Relaxed point defects in Ra2TaMoO6 (Fm-3m)

Each is one defect in a periodic cell, named by the atoms that it adds and removes. Nearby atoms may have rearranged, and its site needn't be the most stable one. Unless it was free, the lattice is the bulk crystal's, which may come from another functional.

One interstitial H atom (HMo2O12Ra4Ta2, net moment 1 μB), relaxed in r2SCAN+U with the lattice free:
21
Lattice="4.2299 4.1818 0 4.2571 -4.2084 0 -0.0001 0 -8.3317" pbc="T T T"
Ra 6.348 2.085 -6.256
O 4.231 4.179 -6.324
Ra 6.347 -2.068 -6.181
O 4.269 -0.021 -6.161
Mo 4.258 -4.198 -4.175
O 4.247 -2.026 -4.175
O 2.21 0.01 -4.175
Ta 4.231 0.002 -4.175
O 6.289 -0.015 -4.175
O 4.245 2.014 -4.175
Ra 6.347 -2.068 -2.168
O 4.269 -0.021 -2.189
Ra 6.348 2.085 -2.093
O 4.231 4.179 -2.025
O 4.411 -2.272 -0.009
O 2.05 -0.137 -0.009
Mo 4.358 -0.058 -0.009
O 6.489 0.036 -0.009
Ta 8.374 -0.039 -0.009
H 2.44 0.753 -0.009
O 4.222 2.202 -0.009
